Relaxed structures from a DFT study of these cases:
- solid In(CH2tBu)(acac)(Me) (CH2tBu has SMILES CC(C)(C)[CH2-]); molecular crystal, 4 formula units per primitive cell
- gaseous In(CH2tBu)(acac)(Me) (CH2tBu has SMILES CC(C)(C)[CH2-]); 4 formula units per primitive cell

They can include metastable forms, forms that only their symmetry keeps from distorting, and reference structures, such as a clean host or a free molecule. Many lattices were held, and may come from another functional.

The crystal (InC11H21O2), relaxed in rev-vdW-DF2 with the lattice free:
{"group": "P2_1/c", "cell": {"a": 10.824, "b": 7.295, "c": 17.889, "beta": 115.69}, "sites": [["C", "4e", 0.0149, 0.0613, 0.1173], ["C", "4e", 0.0274, 0.6024, 0.9031], ["C", "4e", 0.0439, 0.743, 0.2836], ["C", "4e", 0.0715, 0.7201, 0.3746], ["C", "4e", 0.2247, 0.6856, 0.4292], ["C", "4e", 0.2821, 0.2139, 0.5516], ["C", "4e", 0.3259, 0.7474, 0.1693], ["C", "4e", 0.3586, 0.1785, 0.3749], ["C", "4e", 0.3802, 0.6773, 0.2574], ["C", "4e", 0.4205, 0.2, 0.1003], ["C", "4e", 0.4908, 0.244, 0.1844], ["H", "4e", 0.0029, 0.0508, 0.053], ["H", "4e", 0.0157, 0.0711, 0.866], ["H", "4e", 0.0448, 0.6127, 0.9685], ["H", "4e", 0.065, 0.223, 0.7547], ["H", "4e", 0.068, 0.6177, 0.2583], ["H", "4e", 0.0821, 0.0735, 0.6356], ["H", "4e", 0.086, 0.0162, 0.3975], ["H", "4e", 0.1071, 0.6455, 0.7768], ["H", "4e", 0.1248, 0.0822, 0.1582], ["H", "4e", 0.2068, 0.181, 0.0151], ["H", "4e", 0.2139, 0.7315, 0.1379], ["H", "4e", 0.2439, 0.6648, 0.4945], ["H", "4e", 0.2444, 0.1431, 0.5917], ["H", "4e", 0.2697, 0.0929, 0.366], ["H", "4e", 0.2857, 0.6937, 0.9279], ["H", "4e", 0.2889, 0.1138, 0.5073], ["H", "4e", 0.3545, 0.6083, 0.6676], ["H", "4e", 0.371, 0.667, 0.135], ["H", "4e", 0.374, 0.1737, 0.3181], ["H", "4e", 0.4394, 0.1599, 0.7084], ["H", "4e", 0.45, 0.1242, 0.4275], ["In", "4e", 0.3288, 0.0388, 0.8995], ["O", "4e", 0.3078, 0.5581, 0.2725], ["O", "4e", 0.4635, 0.0925, 0.0585]]}

A free molecule (11 C, 21 H, 1 In and 2 O atoms), relaxed in rev-vdW-DF2:
35
pbc="F F F"
H 0.632 3.681 -1.929
H 3.718 2.327 -2.471
H 3.695 2.758 -0.757
H 2.905 3.838 -1.951
H -2.536 2.906 -0.931
H -2.483 2.486 -2.649
H -1.628 3.953 -2.07
H -1.053 -3.74 2.289
H 0.683 -3.37 2.118
H -0.392 -3.295 0.697
H -0.769 -0.338 3.856
H 0.434 -1.645 4.003
H -1.307 -2.018 4.12
H -2.234 -0.178 1.741
H -2.788 -1.839 2.086
H -2.115 -1.434 0.489
H 1.489 -1.912 -3.007
H -0.269 -1.642 -3.208
H 0.32 -3.058 -2.281
H 1.455 -0.97 1.77
H 0.27 0.348 1.664
O 2.033 0.752 -1.195
O -0.952 0.824 -1.288
C 0.598 2.622 -1.673
C 1.843 1.985 -1.5
C -0.685 2.047 -1.574
C 3.104 2.793 -1.685
C -1.893 2.918 -1.825
C -0.327 -3.086 1.779
C -0.561 -1.391 3.603
C -2.016 -1.245 1.572
C -0.612 -1.607 2.079
C 0.508 -2.004 -2.52
C 0.444 -0.712 1.409
In 0.491 -0.755 -0.762

A free molecule (11 C, 21 H, 1 In and 2 O atoms), relaxed in rev-vdW-DF2:
35
pbc="F F F"
H -0.285 1.032 -3.433
H -3.437 0.05 -2.437
H -2.401 -1.384 -2.401
H -2.198 -0.182 -3.715
H 1.851 3.474 -2.307
H 1.635 2.251 -3.603
H 2.746 1.95 -2.229
H 1.522 -2.546 -0.328
H 2.336 -1.032 0.145
H 0.707 -0.984 -0.573
H 1.792 -3.54 1.957
H 1.271 -2.638 3.405
H 2.68 -2.079 2.467
H -1.082 -2.427 2.426
H -0.534 -3.357 1.01
H -1.312 -1.77 0.781
H -2.709 2.674 2.07
H -2.004 3.477 0.634
H -1.239 3.676 2.241
H 1.624 0.186 2.272
H 0.217 -0.374 3.188
O -1.698 0.336 -0.501
O 0.797 1.97 -0.429
C -0.348 1.079 -2.346
C -1.44 0.414 -1.758
C 0.683 1.788 -1.694
C -2.419 -0.31 -2.649
C 1.784 2.398 -2.527
C 1.362 -1.547 0.109
C 1.678 -2.53 2.386
C -0.625 -2.34 1.426
C 0.751 -1.662 1.514
C -1.772 2.977 1.583
C 0.625 -0.274 2.168
In -0.557 1.245 1.147
